Relaxed surfaces of NiPtP4 (P21/c)

Miller indices refer to the conventional cell with roughly a = 5.6 Å, b = 5.6 Å, c = 5.6 Å, beta = 90.1°. A slab's termination, or an adsorbate's site, needn't be the most stable one. Unless it was free, the lattice is the bulk crystal's, which may come from another functional.

A (001) slab (4 Ni, 16 P and 4 Pt atoms), relaxed in r2SCAN+rVV10:
24
Lattice="5.5795 0 0 0 5.5847 0 0 0 23.9143" pbc="T T F"
P 1.961 0.78 7.218
P 0.592 3.682 7.379
Pt 2.716 2.856 7.905
Ni 5.556 0.075 7.96
P 3.409 5.076 8.259
P 4.932 2.179 8.39
P 0.583 4.791 9.917
P 2.085 2.079 9.985
Ni 5.552 2.681 10.583
Pt 2.792 5.481 10.559
P 3.46 3.282 11.136
P 4.991 0.548 11.189
P 0.582 3.34 12.725
P 2.112 0.489 12.778
Ni 0.02 5.473 13.332
Pt 2.781 2.689 13.355
P 3.487 4.872 13.93
P 4.989 1.999 13.997
P 0.641 4.971 15.524
P 2.163 2.283 15.655
Pt 2.857 0.064 16.01
Ni 0.017 2.867 15.954
P 4.98 0.89 16.535
P 3.611 3.572 16.697

A (001) slab with CO added as an adsorbate (1 C, 8 Ni, 1 O, 32 P and 8 Pt atoms), relaxed in r2SCAN+rVV10 with the first 24 atoms held:
50
Lattice="5.5795 5.5847 0 -5.5795 5.5847 0 0 0 23.9143" pbc="T T F"
P -3.618 6.365 5.968
P 1.961 6.365 5.968
P 0.592 3.682 6.129
P 0.592 9.267 6.129
Ni -0.024 0.075 6.71
Pt 2.716 2.856 6.655
Ni -0.024 5.66 6.71
Pt 2.716 8.441 6.655
P -2.17 5.076 7.009
P 3.409 5.076 7.009
P -0.648 2.179 7.14
P -0.648 7.763 7.14
P 0.583 4.791 8.667
P -3.494 7.664 8.735
P 2.085 7.664 8.735
P 0.583 10.376 8.667
Ni -0.027 2.681 9.333
Pt -2.788 5.481 9.309
Pt 2.792 5.481 9.309
Ni -0.027 8.265 9.333
P -2.119 3.282 9.886
P -0.589 6.133 9.939
P 4.991 6.133 9.939
P -2.119 8.866 9.886
P 0.571 3.328 11.452
P -3.484 6.062 11.527
P 2.112 6.066 11.525
P 0.584 8.928 11.494
Ni 0.01 5.456 12.067
Pt -2.809 8.259 12.098
Pt 2.791 8.26 12.113
Ni 0.006 11.061 12.115
P -2.111 4.863 12.684
P 3.475 4.859 12.68
P -0.592 7.566 12.729
P -0.57 2.029 12.787
P 0.61 4.904 14.224
P 0.585 10.489 14.314
P -3.385 7.758 14.384
P 2.149 7.754 14.365
Ni -0.008 8.332 14.704
Pt -2.738 5.537 14.79
Pt 2.846 5.531 14.774
Ni 0.015 2.744 14.869
P -0.595 6.339 15.351
P -2.124 3.437 15.543
P -1.981 9.024 15.485
P -0.613 0.626 15.572
C 0.461 3.045 16.583
O 0.7 3.219 17.68

A (001) slab with CO added as an adsorbate (1 C, 8 Ni, 1 O, 32 P and 8 Pt atoms), relaxed in r2SCAN+rVV10 with the first 24 atoms held:
50
Lattice="5.5795 5.5847 0 -5.5795 5.5847 0 0 0 23.9143" pbc="T T F"
P -3.618 6.365 5.968
P 1.961 6.365 5.968
P 0.592 3.682 6.129
P 0.592 9.267 6.129
Ni -0.024 0.075 6.71
Pt 2.716 2.856 6.655
Ni -0.024 5.66 6.71
Pt 2.716 8.441 6.655
P -2.17 5.076 7.009
P 3.409 5.076 7.009
P -0.648 2.179 7.14
P -0.648 7.763 7.14
P 0.583 4.791 8.667
P -3.494 7.664 8.735
P 2.085 7.664 8.735
P 0.583 10.376 8.667
Ni -0.027 2.681 9.333
Pt -2.788 5.481 9.309
Pt 2.792 5.481 9.309
Ni -0.027 8.265 9.333
P -2.119 3.282 9.886
P -0.589 6.133 9.939
P 4.991 6.133 9.939
P -2.119 8.866 9.886
P 0.593 3.331 11.47
P -3.47 6.078 11.538
P 2.122 6.061 11.529
P 0.581 8.915 11.463
Ni 0.028 5.459 12.085
Pt -2.786 8.279 12.116
Pt 2.786 8.255 12.091
Ni 0.011 11.041 12.084
P -0.578 1.982 12.73
P -2.09 4.859 12.669
P 3.472 4.892 12.746
P -0.577 7.572 12.73
P 0.637 10.46 14.25
P 0.608 4.891 14.282
P 2.189 2.205 14.397
P 2.179 7.8 14.352
Ni 0.019 2.767 14.701
Ni 0.016 8.334 14.706
Pt -2.713 5.553 14.766
Pt 2.847 5.552 14.944
P -0.502 0.779 15.348
P -0.586 6.348 15.388
P -1.974 3.461 15.464
P -1.961 8.938 15.577
C 2.355 5.866 16.808
O 2.154 6.002 17.915

A (001) slab with CO added as an adsorbate (1 C, 8 Ni, 1 O, 32 P and 8 Pt atoms), relaxed in r2SCAN+rVV10 with the first 24 atoms held:
50
Lattice="5.5795 5.5847 0 -5.5795 5.5847 0 0 0 23.9143" pbc="T T F"
P -3.618 6.365 5.968
P 1.961 6.365 5.968
P 0.592 3.682 6.129
P 0.592 9.267 6.129
Ni -0.024 0.075 6.71
Pt 2.716 2.856 6.655
Ni -0.024 5.66 6.71
Pt 2.716 8.441 6.655
P -2.17 5.076 7.009
P 3.409 5.076 7.009
P -0.648 2.179 7.14
P -0.648 7.763 7.14
P 0.583 4.791 8.667
P -3.494 7.664 8.735
P 2.085 7.664 8.735
P 0.583 10.376 8.667
Ni -0.027 2.681 9.333
Pt -2.788 5.481 9.309
Pt 2.792 5.481 9.309
Ni -0.027 8.265 9.333
P -2.119 3.282 9.886
P -0.589 6.133 9.939
P 4.991 6.133 9.939
P -2.119 8.866 9.886
P 0.574 3.334 11.472
P -3.469 6.072 11.528
P 2.103 6.058 11.525
P 0.574 8.921 11.459
Ni 0.009 5.456 12.092
Pt -2.791 8.272 12.113
Pt 2.769 8.256 12.096
Ni 0.018 11.044 12.066
P -0.596 1.984 12.726
P -2.097 4.86 12.677
P 3.496 4.87 12.675
P -0.582 7.573 12.732
P 0.608 4.898 14.313
P 0.603 10.472 14.283
P 2.092 2.152 14.367
P 2.169 7.787 14.392
Ni -0.018 2.766 14.717
Ni 0.008 8.348 14.738
Pt -2.747 5.556 14.78
Pt 2.821 5.598 14.824
P -0.607 0.78 15.388
P -0.627 6.363 15.372
P -2.016 9.044 15.378
P -1.999 3.475 15.478
C -2.328 8.525 17.027
O -2.422 8.465 18.171

A (001) slab (8 Ni, 32 P and 8 Pt atoms), relaxed in HSE06+D4 with the first 24 atoms held:
48
Lattice="5.5795 5.5847 0 -5.5795 5.5847 0 0 0 23.9143" pbc="T T F"
P -3.618 6.365 5.968
P 1.961 6.365 5.968
P 0.592 3.682 6.129
P 0.592 9.267 6.129
Ni -0.024 0.075 6.71
Pt 2.716 2.856 6.655
Ni -0.024 5.66 6.71
Pt 2.716 8.441 6.655
P -2.17 5.076 7.009
P 3.409 5.076 7.009
P -0.648 2.179 7.14
P -0.648 7.763 7.14
P 0.583 4.791 8.667
P -3.494 7.664 8.735
P 2.085 7.664 8.735
P 0.583 10.376 8.667
Ni -0.027 2.681 9.333
Pt -2.788 5.481 9.309
Pt 2.792 5.481 9.309
Ni -0.027 8.265 9.333
P -2.119 3.282 9.886
P -0.589 6.133 9.939
P 4.991 6.133 9.939
P -2.119 8.866 9.886
P 0.586 3.333 11.468
P -3.448 6.065 11.507
P 2.132 6.065 11.507
P 0.586 8.917 11.468
Ni 0.036 5.453 11.995
Ni 0.036 11.037 11.995
Pt -2.818 8.29 12.078
Pt 2.762 8.29 12.078
P -0.672 1.907 12.556
P -2.048 4.853 12.647
P 3.531 4.853 12.647
P -0.672 7.491 12.556
P -4.819 5.258 14.18
P 0.761 5.258 14.18
P 2.227 2.602 14.455
P 2.227 8.186 14.455
Pt -2.651 5.967 14.596
Pt 2.929 5.967 14.596
P -0.547 1.345 14.709
P -0.547 6.93 14.709
Ni 0.18 3.31 14.845
Ni 0.18 8.895 14.845
P -1.833 3.933 15.365
P 3.746 3.933 15.365
